Relaxed surfaces of Sm3AlO6 (R-3)

Miller indices refer to the conventional cell with roughly a = 9.4 Å, c = 10.9 Å. A slab's termination, or an adsorbate's site, needn't be the most stable one. Unless it was free, the lattice is the bulk crystal's, which may come from another functional.

A (21-34) slab (12 Al, 72 O and 36 Sm atoms), relaxed in r2SCAN+rVV10:
120
Lattice="6.5284 0 0 0.6754 20.9515 0 0 0 26.4667" pbc="T T F"
O 4.225 10.562 7.935
O 5.591 12.775 7.925
Sm 4.428 2.996 8.038
Sm 6.587 6.795 8.002
O 1.57 20.75 8.006
O 2.203 7.154 8.125
Sm 3.326 12.77 8.096
O 6.325 17.158 8.141
O 2.321 2.361 8.175
O 5.941 4.726 8.187
O 6.506 9.128 8.395
Sm 2.387 9.427 8.439
Al 5.96 11.028 8.389
O 3.526 14.955 8.353
O 4.353 0.875 8.522
O 1.34 11.45 8.483
Sm 5.855 15.009 8.5
Sm 1.58 18.517 8.547
Al 2.55 0.38 8.58
O 3.686 19.541 8.718
Sm 6.157 0.468 9.732
Sm 4.85 18.003 9.702
O 3.851 4.314 9.817
O 5.312 6.699 9.854
O 1.082 14.575 9.922
O 2.651 17.112 10.005
Al 5.709 4.796 10.115
Sm 3.018 6.448 10.114
Al 2.95 15.242 10.15
O 6.073 2.887 10.233
Sm 1.891 3.106 10.241
O 5.798 11.068 10.219
O 1.919 0.8 10.267
O 3.295 13.089 10.309
O 6.783 19.207 10.308
O 1.018 5.32 10.437
O 3.088 8.82 10.438
O 4.858 15.65 10.47
Sm 5.488 8.861 10.603
Sm 1.113 12.367 10.68
O 4.444 18.95 11.83
O 5.162 0.369 11.891
Sm 4.366 11.845 11.855
Sm 6.547 15.345 11.93
O 5.411 4.927 12.033
O 0.668 8.405 12.007
Sm 2.857 0.131 12.143
O 2.192 10.936 12.106
O 2.402 15.423 12.066
Sm 2.456 17.787 12.247
Al 6.267 19.432 12.2
O 2.829 2.577 12.323
Al 2.561 9.022 12.317
Sm 5.168 2.625 12.418
O 2.931 7.031 12.395
O 6.26 13.088 12.378
O 6.685 17.573 12.535
O 4.458 9.541 12.594
O 1.581 19.895 12.624
Sm 0.765 6.151 12.671
Sm 4.075 5.652 13.796
O 3.934 12.861 13.843
O 0.382 2.263 13.873
O 5.358 15.182 13.931
Sm 6.2 9.179 14.049
O 1.909 4.773 14.071
O 2.011 9.227 14.144
O 5.784 19.668 14.089
Al 2.279 2.782 14.15
Sm 3.06 14.968 14.219
Sm 1.983 11.673 14.323
Al 5.777 13.324 14.267
O 2.648 0.868 14.361
O 5.957 6.877 14.433
O 3.113 17.332 14.401
O 4.172 3.398 14.46
Sm 5.496 17.411 14.537
O 6.206 11.435 14.576
O 1.071 13.805 14.637
Sm 1.149 20.911 14.611
Sm 4.402 20.389 15.786
Sm 5.88 2.943 15.863
O 1.752 2.983 16.029
O 3.822 6.484 16.03
O 0.657 17.106 15.997
O 5.57 0.736 16.248
Sm 2.948 8.698 16.225
O 5.295 8.916 16.234
O 2.921 11.003 16.199
O 5.261 13.548 16.158
O 2.221 19.667 16.158
Al 2.565 17.513 16.317
Sm 1.822 5.356 16.352
Al 5.659 7.008 16.352
O 2.864 15.644 16.461
O 4.433 18.181 16.545
O 6.056 5.105 16.612
O 0.989 7.49 16.65
Sm 5.211 11.336 16.735
Sm 0.666 14.753 16.765
O 1.83 13.215 17.749
O 0.487 10.929 17.945
Al 2.29 11.424 17.887
Sm 3.935 14.239 17.919
O 3.5 0.354 17.984
Sm 2.453 2.377 18.027
Sm 6.189 17.746 17.966
Al 5.408 0.775 18.078
O 4.862 2.676 18.072
O 1.989 17.8 18.114
O 2.637 4.65 18.342
O 5.427 7.078 18.28
O 2.519 9.443 18.292
O 5.718 15.597 18.326
Sm 0.412 8.808 18.429
Sm 2.19 19.986 18.371
O 0.615 1.242 18.532
Sm 4.781 5.009 18.465
O 3.946 12.005 18.461
O 6.453 19.98 18.541

A (10-11) slab (8 Al, 48 O and 24 Sm atoms), relaxed in r2SCAN+rVV10 with the first 34 atoms held:
80
Lattice="8.9905 0 0 0 9.4683 0 0 0 28.4798" pbc="T T F"
Sm 8.587 1.467 12.095
O 6.805 3.051 12.125
O 0.405 3.69 12.125
Sm 4.092 6.201 12.095
O 2.31 7.786 12.125
O 4.9 8.424 12.125
Al 3.269 0 12.564
Al 7.764 4.734 12.564
O 1.638 1.044 13.002
O 4.228 1.683 13.003
Sm 2.446 3.267 13.032
O 6.133 5.779 13.002
O 8.724 6.417 13.003
Sm 6.941 8.002 13.032
O 7.511 0.591 13.964
O 3.016 5.325 13.964
Sm 6.017 2.345 14.24
Sm 1.521 7.079 14.24
O 7.624 4.096 14.439
O 3.128 8.83 14.439
O 1.989 3.168 15.305
O 6.484 7.902 15.305
Sm 1.576 0.878 15.381
Sm 6.071 5.612 15.381
O 4.682 3.759 15.519
O 0.187 8.493 15.519
Al 7.519 0 15.819
Al 3.024 4.734 15.819
O 5.861 0.975 16.118
O 1.366 5.709 16.118
O 8.554 1.567 16.332
Sm 8.967 3.856 16.257
O 4.059 6.301 16.332
Sm 4.472 8.59 16.257
Sm 1.412 6.921 7.806
O 8.718 5.307 7.972
O 3.049 8.538 8.038
O 2.449 3.174 8.927
Sm 6.624 5.637 8.91
O 6.826 7.864 8.917
O 0.421 8.481 8.94
Sm 2.007 0.882 8.955
O 5.131 3.883 9.033
Al 3.537 4.592 9.535
Al 7.809 9.296 9.548
Sm 0.411 3.863 9.622
O 1.963 5.724 9.562
Sm 4.752 8.506 9.632
O 8.932 1.521 9.715
O 6.307 0.78 9.774
O 4.502 6.255 9.811
O 3.316 0.636 10.683
O 7.865 5.336 10.736
Sm 5.113 2.353 10.776
Sm 0.538 7.05 10.962
O 3.566 4.129 11.274
O 8.172 8.817 11.28
O 7.511 5.436 17.05
O 3.033 0.729 17.076
Sm 4.58 2.426 17.348
Sm 0.2 7.209 17.548
O 2.963 4.103 17.658
O 7.531 8.885 17.722
O 2.046 7.856 18.609
O 4.47 8.459 18.648
Sm 8.061 1.488 18.678
O 6.256 3.269 18.75
O 8.806 3.767 18.718
Sm 3.654 6.111 18.726
Al 2.775 0.05 18.76
Al 7.288 5.018 18.787
O 1.218 1.008 19.214
O 5.742 5.872 19.301
O 8.191 6.477 19.433
O 3.738 1.585 19.475
Sm 1.943 3.174 19.459
Sm 6.501 8.083 19.562
O 6.661 0.84 20.354
O 3.53 4.254 20.508
Sm 5.227 2.682 20.592

A (12-32) slab (8 Al, 48 O and 24 Sm atoms), relaxed in r2SCAN+rVV10:
80
Lattice="8.9905 0 0 -0.4904 11.4903 0 0 0 25.9407" pbc="T T F"
Sm 0.365 6.376 7.928
O -0.178 4.328 8.126
O 7.648 9.843 8.134
Sm 6.8 0.167 8.187
O 4.827 1.076 8.471
O 4.656 6.855 8.467
O 2.203 0.691 8.802
Sm 1.086 2.592 8.976
O 2.118 6.308 8.99
Sm 6.183 8.219 9.009
Al 3.265 11.255 9.218
Al 3.869 5.536 9.349
O 5.009 10.213 9.292
O 5.362 4.457 9.407
O 2.311 9.724 9.419
O 8.242 1.085 9.56
O 2.838 3.847 9.621
O 8.027 6.813 9.592
Sm 0.235 10.655 9.664
Sm 7.43 4.544 10.062
Sm 4.61 2.513 10.264
Sm 2.141 7.897 10.73
O 4.029 0.311 10.949
O 0.274 3.149 10.999
O 3.635 6.066 11.109
O 0.063 8.893 11.168
O 6.663 2.672 11.318
O 6.329 8.302 11.255
Al 8.243 1.591 11.618
Al 8.018 7.362 11.602
Sm 5.03 10.22 11.63
Sm 2.012 4.498 11.725
O 0.855 0.464 11.758
O 0.662 6.401 11.901
O 6.978 5.77 11.965
O 6.824 11.453 12.194
O 3.433 8.688 12.446
O 3.599 2.929 12.454
Sm 5.038 6.938 12.638
Sm 2.869 0.726 12.846
Sm -0.335 10.126 13.095
Sm 6.487 3.914 13.303
O 8.091 2.164 13.494
O 7.925 7.923 13.486
O 4.209 10.889 13.747
O 1.872 4.451 14.039
O 4.547 5.082 13.976
Sm 0.522 6.354 14.216
O 1.678 10.388 14.183
Sm 6.494 0.632 14.311
Al 3.506 3.49 14.339
Al 3.281 9.26 14.322
O 4.861 8.18 14.623
O 5.195 2.55 14.686
O 2.471 1.959 14.773
O 7.89 4.786 14.832
O 2.26 7.703 14.942
O 7.496 10.541 14.992
Sm 0.393 2.955 15.211
Sm 6.915 8.339 15.677
Sm 4.094 6.307 15.879
Sm 2.299 0.197 16.277
O 3.497 4.039 16.349
O 8.686 7.005 16.32
O 3.282 9.767 16.381
O 0.222 1.128 16.522
O 6.162 6.395 16.534
O 6.515 0.639 16.649
Al 7.655 5.316 16.592
Al 7.769 11.087 16.723
Sm 5.341 2.632 16.932
O 0.416 4.544 16.951
Sm 1.448 8.26 16.964
O 0.33 10.161 17.138
O 6.868 3.997 17.474
O 6.697 9.776 17.47
O 3.876 1.009 17.807
O 2.712 6.523 17.815
Sm 4.724 10.685 17.754
Sm 2.168 4.476 18.013

A (10-11) slab (12 Al, 72 O and 36 Sm atoms), relaxed in r2SCAN+rVV10 with the first 46 atoms held:
120
Lattice="8.9905 0 0 0 9.4683 0 0 0 34.9897" pbc="T T F"
O 7.511 0.591 13.964
O 3.016 5.325 13.964
Sm 6.017 2.345 14.24
Sm 1.521 7.079 14.24
O 7.624 4.096 14.439
O 3.128 8.83 14.439
O 1.989 3.168 15.305
O 6.484 7.902 15.305
Sm 1.576 0.878 15.381
Sm 6.071 5.612 15.381
O 4.682 3.759 15.519
O 0.187 8.493 15.519
Al 7.519 0 15.819
Al 3.024 4.734 15.819
O 5.861 0.975 16.118
O 1.366 5.709 16.118
O 8.554 1.567 16.332
Sm 8.967 3.856 16.257
O 4.059 6.301 16.332
Sm 4.472 8.59 16.257
O 2.92 0.638 17.198
O 7.415 5.372 17.198
Sm 4.526 2.389 17.397
Sm 0.031 7.123 17.397
O 3.032 4.143 17.673
O 7.527 8.877 17.673
Sm 8.097 1.467 18.605
O 6.315 3.051 18.635
O 8.905 3.69 18.635
Sm 3.602 6.201 18.605
O 1.82 7.786 18.635
O 4.41 8.424 18.635
Al 2.779 0 19.074
Al 7.274 4.734 19.074
O 1.147 1.044 19.512
O 3.738 1.683 19.513
Sm 1.956 3.267 19.542
O 5.643 5.779 19.512
O 8.233 6.417 19.513
Sm 6.451 8.002 19.542
O 7.021 0.591 20.474
O 2.525 5.325 20.474
Sm 5.526 2.345 20.75
Sm 1.031 7.079 20.75
O 7.133 4.096 20.949
O 2.638 8.83 20.949
Sm 1.396 6.928 7.806
O 8.701 5.327 7.962
O 3.035 8.548 8.022
Sm 6.611 5.645 8.906
O 6.818 7.869 8.92
Sm 1.994 0.886 8.952
O 2.448 3.175 8.952
O 5.117 3.896 9.026
O 0.414 8.482 8.957
Sm 0.402 3.869 9.603
Al 3.53 4.609 9.555
O 1.953 5.727 9.556
Sm 4.737 8.508 9.611
Al 7.802 9.295 9.559
O 8.919 1.523 9.714
O 6.299 0.783 9.759
O 4.495 6.264 9.832
O 3.304 0.645 10.675
Sm 5.118 2.358 10.75
O 7.829 5.335 10.739
Sm 0.522 7.04 10.972
O 3.596 4.143 11.295
O 8.16 8.827 11.296
O 0.452 3.701 12.021
Sm 8.599 1.5 12.085
O 6.823 3.048 12.126
Sm 4.117 6.216 12.131
O 2.297 7.77 12.126
O 4.879 8.43 12.071
Al 3.285 0.017 12.557
Al 7.741 4.718 12.563
O 1.635 1.047 13.01
O 4.259 1.656 12.957
Sm 2.474 3.242 13.026
O 6.14 5.791 13.034
O 8.72 6.395 13.012
Sm 6.898 8.021 13.034
Sm 1.041 0.88 21.848
O 1.483 3.171 21.787
O 5.964 7.918 21.796
Sm 5.569 5.625 21.86
O 4.179 3.753 22.032
O 8.68 8.5 22.071
Al 2.505 4.753 22.355
Al 7.027 9.454 22.359
O 0.89 5.734 22.634
O 5.375 0.973 22.655
Sm 8.494 3.879 22.755
Sm 3.99 8.516 22.794
O 8.022 1.589 22.869
O 3.587 6.219 22.974
O 7.004 5.448 23.547
O 2.508 0.67 23.559
Sm 4.039 2.394 23.837
Sm 8.709 7.216 24.092
O 2.402 4.069 24.175
O 7.022 8.864 24.237
Sm 7.523 1.492 25.174
O 5.72 3.251 25.231
O 8.279 3.766 25.225
O 1.557 7.825 25.179
O 3.981 8.429 25.157
Al 2.255 0.032 25.262
Al 6.781 5.014 25.288
Sm 3.156 6.064 25.304
O 0.687 0.985 25.698
O 5.251 5.838 25.879
O 7.689 6.471 25.94
O 3.211 1.562 25.97
Sm 1.406 3.145 25.976
Sm 5.998 8.07 26.09
O 6.137 0.832 26.864
O 2.996 4.232 27.021
Sm 4.706 2.672 27.081

A (21-34) slab (18 Al, 108 O and 54 Sm atoms), relaxed in r2SCAN+rVV10 with the first 60 atoms held:
180
Lattice="6.5284 0 0 0.6754 20.9515 0 0 0 32.5439" pbc="T T F"
Sm 4.054 5.655 13.807
Sm 6.181 9.162 13.931
O 4.004 12.808 13.86
O 5.419 15.153 13.949
O 0.37 2.227 13.973
O 1.885 4.748 14.072
O 2.029 9.262 14.108
O 5.768 19.66 14.112
Al 2.251 2.803 14.246
Al 5.853 13.279 14.246
Sm 3.118 14.941 14.164
Sm 2.06 11.617 14.328
O 2.617 0.859 14.42
O 5.938 6.899 14.381
O 3.149 17.296 14.385
O 4.132 3.38 14.52
O 6.287 11.405 14.544
O 1.173 13.75 14.633
Sm 5.525 17.396 14.561
Sm 1.124 20.904 14.685
Sm 4.392 20.409 15.833
O 3.666 6.611 15.886
Sm 5.843 2.965 15.957
O 5.081 8.956 15.974
O 0.708 16.981 15.999
O 1.691 3.066 16.134
O 5.43 13.463 16.137
O 2.223 19.502 16.098
Sm 2.78 8.744 16.19
Al 5.515 7.082 16.272
Al 2.589 17.558 16.272
O 5.601 0.702 16.406
Sm 1.722 5.421 16.354
O 2.811 11.099 16.41
O 2.955 15.614 16.446
O 4.469 18.135 16.545
O 5.95 5.208 16.57
Sm 5.187 11.199 16.587
O 0.836 7.554 16.658
Sm 0.786 14.707 16.711
O 3.329 0.414 17.911
Sm 4.054 14.212 17.859
O 4.743 2.759 18
O 0.37 10.785 18.024
Sm 6.181 17.72 17.983
O 1.885 13.305 18.123
Sm 2.442 2.547 18.215
O 5.092 7.266 18.163
O 2.029 17.82 18.159
Al 5.178 0.885 18.298
Al 2.251 11.361 18.298
O 2.473 4.902 18.436
O 5.938 15.456 18.432
Sm 2.06 20.175 18.38
O 2.617 9.417 18.472
Sm 4.849 5.002 18.613
O 4.132 11.938 18.571
O 6.287 19.963 18.595
O 0.498 1.357 18.684
Sm 0.448 8.51 18.737
O 4.247 10.557 7.923
O 5.604 12.781 7.898
Sm 4.385 2.983 8.025
Sm 6.623 6.725 8.039
O 1.552 20.757 8.039
O 2.24 7.127 8.106
Sm 3.341 12.768 8.067
O 6.32 17.169 8.149
O 2.29 2.346 8.209
O 5.928 4.678 8.196
O 3.53 14.956 8.339
O 6.528 9.103 8.37
Sm 2.398 9.405 8.388
Al 5.982 11.034 8.358
O 1.355 11.44 8.448
O 4.342 0.881 8.549
Sm 5.857 15.021 8.489
Al 2.536 0.378 8.61
Sm 1.571 18.532 8.565
O 3.681 19.54 8.708
Sm 4.846 18.019 9.714
Sm 6.146 0.484 9.771
O 3.85 4.289 9.827
O 5.315 6.673 9.865
O 1.089 14.58 9.909
O 2.652 17.116 10.014
Al 5.702 4.748 10.135
Sm 3.03 6.431 10.107
Al 2.955 15.252 10.133
O 5.818 11.076 10.188
O 1.919 0.782 10.305
O 6.086 2.874 10.298
Sm 1.899 3.087 10.294
O 3.305 13.089 10.28
O 6.781 19.214 10.334
O 1.016 5.316 10.408
O 3.093 8.81 10.39
Sm 5.492 8.857 10.532
O 4.862 15.646 10.463
Sm 1.13 12.367 10.655
Sm 4.385 11.856 11.809
O 4.436 18.959 11.839
O 5.149 0.371 11.926
O 0.683 8.402 11.945
Sm 6.56 15.354 11.914
O 5.416 4.903 12.047
O 2.213 10.941 12.072
O 2.418 15.411 12.052
Sm 2.84 0.14 12.206
Al 6.259 19.44 12.23
Al 2.569 9.019 12.253
Sm 2.456 17.801 12.26
O 2.819 2.564 12.376
O 2.927 7.038 12.38
O 6.289 13.086 12.366
Sm 5.168 2.611 12.498
O 4.458 9.561 12.515
O 6.683 17.568 12.545
Sm 0.758 6.13 12.654
O 1.569 19.894 12.671
Sm 3.744 8.035 19.89
O 3.609 15.222 19.873
O 6.572 4.603 20.029
Sm 5.863 11.553 20.046
O 5.023 17.548 19.999
O 4.741 1.078 20.178
O 1.575 7.126 20.164
O 1.683 11.601 20.168
Al 1.933 5.146 20.291
Sm 1.663 14.024 20.338
Al 5.446 15.676 20.314
Sm 2.722 17.315 20.284
O 2.289 3.223 20.472
O 5.614 9.262 20.497
O 2.759 19.705 20.492
O 3.819 5.763 20.599
O 5.881 13.794 20.617
Sm 5.146 19.762 20.63
Sm 0.117 2.309 20.735
O 0.741 16.157 20.704
Sm 3.372 1.798 21.889
Sm 5.539 5.308 22.012
O 3.486 8.848 22.136
O 6.843 19.47 22.081
O 1.409 5.354 22.154
Sm 2.603 11.078 22.249
O 4.944 11.29 22.246
O 2.583 13.383 22.239
O 4.925 15.902 22.21
O 1.197 1.075 22.264
O 5.213 3.089 22.355
Sm 1.472 7.733 22.437
Al 5.329 9.416 22.409
Al 2.223 19.864 22.411
O 2.525 18 22.53
O 4.089 20.536 22.635
O 5.715 7.491 22.679
O 0.653 9.875 22.717
Sm 4.884 13.681 22.773
Sm 6.86 17.097 22.83
O 1.497 15.576 23.836
Al 1.966 13.786 23.934
O 6.689 13.284 23.995
Sm 3.607 16.584 23.979
O 3.148 2.724 24.096
Sm 5.849 20.095 24.055
Al 5.048 3.131 24.186
Sm 2.104 4.759 24.156
O 4.503 5.062 24.174
O 1.647 20.16 24.205
O 5.103 9.486 24.348
O 2.212 11.818 24.335
O 2.262 7.038 24.438
O 5.386 17.948 24.395
Sm 1.161 1.397 24.477
Sm 4.407 7.439 24.505
Sm 6.645 11.181 24.519
O 3.626 14.359 24.505
O 5.426 1.384 24.646
O 0.255 3.608 24.621
